Relaxed structures from a DFT study of N at the (10-12)[1-210] symmetric tilt grain boundary in hcp Ru

They can include metastable forms and reference structures, such as a clean host or a free molecule. Learned potentials proposed many of the starting structures, and made any amorphous part.

A slab (NRu128), relaxed in r2SCAN with the first 24 atoms held:
129
Lattice="5.4082 6.3328 0 -5.4082 6.3328 0 0 0 37.48" pbc="T T F"
Ru -1.355 2.979 18.369
Ru 1.349 2.979 18.369
Ru -1.355 9.312 18.369
Ru 1.349 9.312 18.369
Ru -4.059 5.704 19.002
Ru -1.355 5.704 19.002
Ru 1.349 5.704 19.002
Ru 4.053 5.704 19.002
Ru -0.003 1.263 20.306
Ru -2.707 3.853 20.322
Ru -0.003 3.853 20.322
Ru 2.701 3.853 20.322
Ru -2.707 7.596 20.306
Ru -0.003 7.596 20.306
Ru 2.701 7.596 20.306
Ru -0.003 10.186 20.322
Ru -4.059 5.711 21.623
Ru -1.355 5.711 21.623
Ru 1.349 5.712 21.623
Ru 4.053 5.711 21.623
Ru -1.355 2.977 22.276
Ru 1.349 2.977 22.276
Ru -1.355 9.31 22.276
Ru 1.349 9.31 22.276
Ru -4.055 6.79 6.491
Ru -1.351 6.79 6.491
Ru 1.353 6.79 6.491
Ru 4.058 6.79 6.491
Ru 0.003 2.444 7.447
Ru -2.701 8.777 7.447
Ru 0.003 8.777 7.447
Ru 2.707 8.777 7.447
Ru -2.702 5.091 7.915
Ru 0.002 5.091 7.915
Ru 2.706 5.091 7.915
Ru 0.002 11.424 7.915
Ru -4.054 7.076 8.951
Ru -1.35 7.076 8.951
Ru 1.354 7.076 8.951
Ru 4.058 7.076 8.951
Ru -1.35 3.34 9.515
Ru 1.355 3.34 9.515
Ru -1.349 9.673 9.515
Ru 1.354 9.673 9.515
Ru -2.702 5.334 10.546
Ru 0.002 5.334 10.546
Ru 2.706 5.334 10.546
Ru 0.002 11.667 10.546
Ru 0.002 1.603 11.075
Ru -2.702 7.935 11.075
Ru 0.002 7.935 11.075
Ru 2.706 7.935 11.075
Ru -1.351 3.619 12.14
Ru 1.353 3.619 12.14
Ru -1.351 9.952 12.14
Ru 1.353 9.952 12.14
Ru -4.055 6.201 12.645
Ru -1.351 6.201 12.645
Ru 1.353 6.201 12.645
Ru 4.057 6.201 12.645
Ru 0 1.877 13.7
Ru -2.704 8.209 13.7
Ru 0 8.209 13.7
Ru 2.704 8.209 13.7
Ru -2.704 4.471 14.235
Ru 0 4.471 14.235
Ru 2.704 4.471 14.235
Ru 0 10.804 14.235
Ru -4.057 6.486 15.286
Ru -1.353 6.486 15.286
Ru 1.351 6.486 15.286
Ru 4.055 6.486 15.286
Ru -1.353 2.742 15.786
Ru 1.351 2.742 15.787
Ru -1.353 9.074 15.787
Ru 1.351 9.075 15.786
Ru -2.705 4.731 16.863
Ru -0.001 4.732 16.863
Ru 2.703 4.731 16.862
Ru -0.001 11.064 16.863
Ru -0.002 0.982 17.398
Ru -2.706 7.314 17.398
Ru -0.002 7.314 17.398
Ru 2.702 7.315 17.398
Ru -0.003 0.981 23.233
Ru -2.707 7.316 23.228
Ru -0.003 7.314 23.233
Ru 2.701 7.314 23.228
Ru -2.706 4.732 23.767
Ru -0.003 4.732 23.765
Ru 2.702 4.732 23.768
Ru -0.001 11.066 23.766
Ru -1.355 2.742 24.862
Ru 1.348 2.741 24.86
Ru -1.353 9.074 24.86
Ru 1.35 9.075 24.862
Ru -4.059 6.488 25.329
Ru -1.354 6.488 25.328
Ru 1.346 6.492 25.332
Ru 4.057 6.492 25.332
Ru -2.707 4.47 26.386
Ru 0.005 4.464 26.396
Ru 2.701 4.484 26.396
Ru -0.011 10.797 26.397
Ru -0.002 1.864 26.943
Ru -0.002 8.197 26.943
Ru 2.703 8.187 26.945
Ru -2.706 8.21 26.952
Ru -4.047 6.213 27.964
Ru -1.364 6.213 27.964
Ru 1.355 6.189 27.983
Ru 4.051 6.189 27.982
Ru -1.358 3.609 28.513
Ru 1.341 3.617 28.531
Ru 1.352 9.941 28.513
Ru -1.347 9.95 28.532
Ru -2.706 7.93 29.525
Ru 0.002 1.598 29.58
Ru -0.009 7.931 29.579
Ru 2.701 7.937 29.574
Ru -2.705 5.296 30.02
Ru -0.06 5.337 30.021
Ru 0.058 11.669 30.021
Ru 2.704 5.368 30.124
Ru -1.359 3.318 30.982
Ru 1.218 3.387 31.038
Ru -1.22 9.721 31.039
Ru 1.357 9.652 30.982
N 2.702 4.151 31.876

A slab (NRu128), relaxed in r2SCAN with the first 24 atoms held:
129
Lattice="5.4082 6.3328 0 -5.4082 6.3328 0 0 0 37.48" pbc="T T F"
Ru -1.355 2.979 18.369
Ru 1.349 2.979 18.369
Ru -1.355 9.312 18.369
Ru 1.349 9.312 18.369
Ru -4.059 5.704 19.002
Ru -1.355 5.704 19.002
Ru 1.349 5.704 19.002
Ru 4.053 5.704 19.002
Ru -0.003 1.263 20.306
Ru -2.707 3.853 20.322
Ru -0.003 3.853 20.322
Ru 2.701 3.853 20.322
Ru -2.707 7.596 20.306
Ru -0.003 7.596 20.306
Ru 2.701 7.596 20.306
Ru -0.003 10.186 20.322
Ru -4.059 5.711 21.623
Ru -1.355 5.711 21.623
Ru 1.349 5.712 21.623
Ru 4.053 5.711 21.623
Ru -1.355 2.977 22.276
Ru 1.349 2.977 22.276
Ru -1.355 9.31 22.276
Ru 1.349 9.31 22.276
N -2.705 6.69 5.293
Ru -4.131 6.777 6.414
Ru -1.279 6.778 6.413
Ru 1.348 6.781 6.49
Ru 4.059 6.783 6.489
Ru -0.013 2.443 7.439
Ru 0.016 8.775 7.439
Ru -2.702 8.837 7.474
Ru 2.705 8.756 7.453
Ru 0 5.081 7.914
Ru 2.703 5.088 7.909
Ru -0.003 11.414 7.913
Ru -2.705 5.057 7.974
Ru -4.06 7.086 8.932
Ru -1.35 7.086 8.932
Ru 1.347 7.077 8.954
Ru 4.059 7.077 8.954
Ru -1.356 3.34 9.512
Ru 1.344 3.329 9.513
Ru -1.345 9.662 9.513
Ru 1.356 9.674 9.513
Ru -2.704 5.337 10.536
Ru 0 5.33 10.543
Ru 2.704 5.333 10.548
Ru -0.001 11.663 10.543
Ru 0.002 1.596 11.077
Ru -0.004 7.929 11.077
Ru 2.703 7.931 11.079
Ru -2.705 7.95 11.09
Ru -1.354 3.616 12.138
Ru 1.349 3.615 12.139
Ru -1.352 9.947 12.139
Ru 1.352 9.948 12.138
Ru -4.058 6.2 12.643
Ru -1.353 6.2 12.643
Ru 1.351 6.196 12.642
Ru 4.054 6.195 12.642
Ru -0.003 1.875 13.701
Ru -2.706 8.209 13.706
Ru -0.001 8.209 13.702
Ru 2.702 8.21 13.703
Ru -2.706 4.473 14.236
Ru -0.003 4.469 14.234
Ru 2.702 4.472 14.239
Ru 0 10.802 14.233
Ru -4.059 6.485 15.284
Ru -1.354 6.485 15.284
Ru 1.349 6.485 15.286
Ru 4.054 6.485 15.286
Ru -1.355 2.741 15.787
Ru 1.349 2.741 15.787
Ru -1.354 9.074 15.787
Ru 1.35 9.073 15.787
Ru -2.706 4.732 16.862
Ru -0.002 4.732 16.863
Ru 2.702 4.732 16.863
Ru -0.002 11.064 16.863
Ru -0.003 0.982 17.398
Ru -2.707 7.315 17.398
Ru -0.003 7.315 17.398
Ru 2.701 7.316 17.4
Ru -0.003 0.98 23.232
Ru -2.707 7.313 23.232
Ru -0.003 7.313 23.232
Ru 2.701 7.313 23.232
Ru -2.706 4.73 23.767
Ru -0.002 4.73 23.767
Ru 2.702 4.73 23.767
Ru -0.002 11.063 23.767
Ru -1.354 2.742 24.86
Ru 1.35 2.743 24.86
Ru -1.354 9.075 24.86
Ru 1.35 9.075 24.861
Ru -4.058 6.49 25.331
Ru -1.354 6.49 25.331
Ru 1.35 6.49 25.331
Ru 4.054 6.49 25.331
Ru -2.707 4.472 26.397
Ru -0.002 4.472 26.397
Ru 2.702 4.472 26.397
Ru -0.002 10.805 26.397
Ru -0.002 1.861 26.943
Ru -2.706 8.193 26.943
Ru -0.002 8.193 26.943
Ru 2.702 8.193 26.943
Ru -4.057 6.204 27.969
Ru -1.353 6.204 27.969
Ru 1.351 6.204 27.969
Ru 4.055 6.204 27.969
Ru -1.355 3.608 28.526
Ru 1.349 3.608 28.526
Ru -1.355 9.941 28.526
Ru 1.35 9.941 28.526
Ru -0.002 1.622 29.577
Ru -2.706 7.955 29.577
Ru -0.002 7.954 29.577
Ru 2.702 7.954 29.577
Ru -2.705 5.313 30.032
Ru -0.001 5.313 30.032
Ru 2.703 5.313 30.032
Ru -0.001 11.646 30.032
Ru -1.354 3.325 30.986
Ru 1.35 3.325 30.986
Ru -1.354 9.658 30.986
Ru 1.35 9.658 30.986

A slab (NRu128), relaxed in r2SCAN with the first 24 atoms held:
129
Lattice="5.4082 6.3328 0 -5.4082 6.3328 0 0 0 37.48" pbc="T T F"
Ru -1.355 2.979 18.369
Ru 1.349 2.979 18.369
Ru -1.355 9.312 18.369
Ru 1.349 9.312 18.369
Ru -4.059 5.704 19.002
Ru -1.355 5.704 19.002
Ru 1.349 5.704 19.002
Ru 4.053 5.704 19.002
Ru -0.003 1.263 20.306
Ru -2.707 3.853 20.322
Ru -0.003 3.853 20.322
Ru 2.701 3.853 20.322
Ru -2.707 7.596 20.306
Ru -0.003 7.596 20.306
Ru 2.701 7.596 20.306
Ru -0.003 10.186 20.322
Ru -4.059 5.711 21.623
Ru -1.355 5.711 21.623
Ru 1.349 5.712 21.623
Ru 4.053 5.711 21.623
Ru -1.355 2.977 22.276
Ru 1.349 2.977 22.276
Ru -1.355 9.31 22.276
Ru 1.349 9.31 22.276
Ru -4.057 6.783 6.491
Ru -1.353 6.784 6.491
Ru 1.351 6.784 6.491
Ru 4.055 6.784 6.491
Ru 0.001 2.437 7.446
Ru -2.703 8.77 7.446
Ru 0.001 8.77 7.446
Ru 2.705 8.77 7.446
Ru -2.704 5.084 7.915
Ru 0 5.084 7.915
Ru 2.704 5.084 7.915
Ru 0 11.417 7.915
Ru -4.056 7.07 8.951
Ru -1.352 7.07 8.951
Ru 1.352 7.07 8.951
Ru 4.056 7.07 8.951
Ru -1.352 3.333 9.515
Ru 1.352 3.333 9.515
Ru -1.352 9.666 9.515
Ru 1.352 9.666 9.515
Ru -2.704 5.328 10.546
Ru 0 5.328 10.546
Ru 2.704 5.328 10.546
Ru 0 11.66 10.546
Ru 0 1.596 11.075
Ru -2.704 7.929 11.075
Ru 0 7.929 11.075
Ru 2.704 7.929 11.075
Ru -1.353 3.613 12.14
Ru 1.351 3.613 12.14
Ru -1.353 9.946 12.14
Ru 1.351 9.946 12.14
Ru -4.057 6.195 12.645
Ru -1.353 6.195 12.645
Ru 1.351 6.195 12.645
Ru 4.055 6.195 12.645
Ru -0.001 1.872 13.7
Ru -2.706 8.204 13.7
Ru -0.002 8.204 13.7
Ru 2.703 8.204 13.7
Ru -2.706 4.466 14.235
Ru -0.002 4.466 14.235
Ru 2.703 4.466 14.235
Ru -0.002 10.799 14.235
Ru -4.058 6.482 15.286
Ru -1.354 6.482 15.286
Ru 1.35 6.482 15.286
Ru 4.054 6.482 15.286
Ru -1.354 2.738 15.786
Ru 1.35 2.738 15.786
Ru -1.354 9.071 15.786
Ru 1.35 9.071 15.786
Ru -2.706 4.729 16.862
Ru -0.001 4.729 16.863
Ru 2.702 4.729 16.863
Ru -0.002 11.062 16.862
Ru -0.003 0.98 17.397
Ru -2.707 7.313 17.397
Ru -0.003 7.313 17.398
Ru 2.701 7.313 17.398
Ru -0.002 0.981 23.23
Ru -2.708 7.314 23.23
Ru 0 7.311 23.234
Ru 2.698 7.311 23.234
Ru -2.706 4.731 23.765
Ru -0.003 4.729 23.769
Ru 2.703 4.729 23.77
Ru -0.001 11.064 23.765
Ru -1.352 2.745 24.86
Ru 1.35 2.742 24.856
Ru -1.355 9.078 24.861
Ru 1.35 9.07 24.861
Ru -4.058 6.488 25.333
Ru -1.356 6.486 25.329
Ru 1.35 6.491 25.338
Ru 4.056 6.486 25.329
Ru -2.704 4.467 26.396
Ru 0.001 4.468 26.404
Ru 2.699 4.468 26.404
Ru -0.004 10.799 26.396
Ru 0.003 1.873 26.942
Ru -2.71 8.205 26.942
Ru -0.003 8.189 26.939
Ru 2.705 8.189 26.939
Ru -1.361 6.21 27.942
Ru 4.065 6.21 27.941
Ru -4.056 6.209 27.97
Ru 1.351 6.201 27.966
Ru -1.343 3.621 28.54
Ru 1.35 9.936 28.52
Ru -1.365 9.954 28.54
Ru 1.35 3.61 28.56
Ru -0.014 1.613 29.566
Ru -2.693 7.945 29.565
Ru -0.024 7.96 29.562
Ru 2.726 7.959 29.562
Ru -2.696 5.302 30.03
Ru -0.008 11.635 30.031
Ru -0.033 5.342 30.076
Ru 2.736 5.345 30.075
Ru -1.443 3.264 31.009
Ru -1.26 9.597 31.009
Ru 1.352 9.652 30.975
Ru 1.353 3.12 31.108
N 1.353 4.961 31.372

A slab (NRu128), relaxed in r2SCAN with the first 24 atoms held:
129
Lattice="5.4082 6.3328 0 -5.4082 6.3328 0 0 0 37.48" pbc="T T F"
Ru -1.355 2.979 18.369
Ru 1.349 2.979 18.369
Ru -1.355 9.312 18.369
Ru 1.349 9.312 18.369
Ru -4.059 5.704 19.002
Ru -1.355 5.704 19.002
Ru 1.349 5.704 19.002
Ru 4.053 5.704 19.002
Ru -0.003 1.263 20.306
Ru -2.707 3.853 20.322
Ru -0.003 3.853 20.322
Ru 2.701 3.853 20.322
Ru -2.707 7.596 20.306
Ru -0.003 7.596 20.306
Ru 2.701 7.596 20.306
Ru -0.003 10.186 20.322
Ru -4.059 5.711 21.623
Ru -1.355 5.711 21.623
Ru 1.349 5.712 21.623
Ru 4.053 5.711 21.623
Ru -1.355 2.977 22.276
Ru 1.349 2.977 22.276
Ru -1.355 9.31 22.276
Ru 1.349 9.31 22.276
Ru 1.351 6.917 6.365
Ru -4.059 6.761 6.493
Ru -1.426 6.831 6.456
Ru 4.127 6.833 6.456
N 1.349 5.07 6.595
Ru -0.016 8.781 7.436
Ru 2.719 8.781 7.435
Ru -0.013 2.404 7.455
Ru -2.69 8.736 7.454
Ru -0.061 5.023 7.919
Ru 2.76 5.023 7.919
Ru -2.696 5.077 7.897
Ru -0.013 11.409 7.896
Ru -1.354 7.078 8.94
Ru 4.054 7.078 8.94
Ru -4.058 7.055 8.953
Ru 1.351 7.119 8.956
Ru 1.35 3.324 9.538
Ru -1.344 3.352 9.535
Ru -1.364 9.684 9.535
Ru 1.351 9.668 9.515
Ru -2.704 5.333 10.541
Ru 0.003 5.33 10.538
Ru 2.697 5.33 10.537
Ru -0.005 11.666 10.541
Ru -0.004 1.591 11.073
Ru -2.704 7.925 11.074
Ru 0.002 7.923 11.072
Ru 2.698 7.923 11.072
Ru -1.355 3.611 12.139
Ru 1.35 3.616 12.143
Ru -1.354 9.944 12.139
Ru 1.35 9.954 12.14
Ru -4.059 6.194 12.641
Ru -1.352 6.198 12.646
Ru 4.051 6.198 12.646
Ru 1.35 6.209 12.661
Ru -0.002 1.873 13.698
Ru -2.706 8.206 13.698
Ru -0.005 8.203 13.696
Ru 2.704 8.203 13.696
Ru -2.707 4.462 14.229
Ru -0.001 4.466 14.234
Ru 2.7 4.466 14.234
Ru -0.002 10.796 14.229
Ru -4.059 6.49 15.294
Ru -1.355 6.483 15.287
Ru 1.349 6.484 15.291
Ru 4.053 6.483 15.286
Ru -1.355 2.741 15.786
Ru 1.349 2.739 15.786
Ru -1.355 9.074 15.787
Ru 1.349 9.075 15.787
Ru -2.706 4.73 16.86
Ru -0.003 4.73 16.86
Ru 2.703 4.73 16.86
Ru -0.002 11.062 16.86
Ru -0.004 0.979 17.397
Ru -2.707 7.312 17.397
Ru -0.003 7.312 17.398
Ru 2.702 7.313 17.398
Ru -0.003 0.98 23.232
Ru -2.707 7.313 23.232
Ru -0.003 7.313 23.232
Ru 2.701 7.313 23.232
Ru -2.706 4.731 23.767
Ru -0.002 4.731 23.766
Ru 2.702 4.731 23.766
Ru -0.002 11.064 23.767
Ru -1.354 2.743 24.86
Ru 1.35 2.743 24.86
Ru -1.354 9.076 24.86
Ru 1.35 9.076 24.86
Ru -4.058 6.491 25.331
Ru -1.354 6.491 25.331
Ru 1.35 6.491 25.331
Ru 4.054 6.491 25.331
Ru -2.706 4.473 26.397
Ru -0.002 4.473 26.396
Ru 2.702 4.473 26.396
Ru -0.002 10.806 26.397
Ru -0.002 1.862 26.943
Ru -2.706 8.195 26.943
Ru -0.002 8.195 26.943
Ru 2.702 8.195 26.943
Ru -4.057 6.205 27.969
Ru -1.353 6.206 27.969
Ru 1.351 6.206 27.969
Ru 4.055 6.206 27.969
Ru -1.354 3.609 28.526
Ru 1.35 3.609 28.526
Ru -1.354 9.942 28.526
Ru 1.35 9.942 28.526
Ru -0.002 1.623 29.577
Ru -2.706 7.956 29.577
Ru -0.002 7.956 29.577
Ru 2.702 7.956 29.577
Ru -2.705 5.314 30.032
Ru -0.001 5.314 30.032
Ru 2.703 5.314 30.032
Ru -0.001 11.647 30.032
Ru -1.354 3.327 30.986
Ru 1.35 3.327 30.986
Ru -1.354 9.659 30.986
Ru 1.35 9.659 30.986
